Relaxed surfaces of Zr2NI2 (P-3m1)

Miller indices refer to the conventional cell with roughly a = 3.6 Å, c = 9.8 Å. A slab's termination, or an adsorbate's site, needn't be the most stable one. Unless it was free, the lattice is the bulk crystal's, which may come from another functional.

A (0001) slab (4 I, 2 N and 4 Zr atoms), relaxed in r2SCAN+rVV10:
10
Lattice="3.6196 0 0 -1.8098 3.1347 0 0 0 31.2605" pbc="T T F"
I 0 2.09 7.5
Zr 1.81 1.045 9.619
N 0 0 10.685
Zr 0 2.09 11.751
I 1.81 1.045 13.87
I 0 2.09 17.391
Zr 1.81 1.045 19.51
N 0 0 20.576
Zr 0 2.09 21.641
I 1.81 1.045 23.76
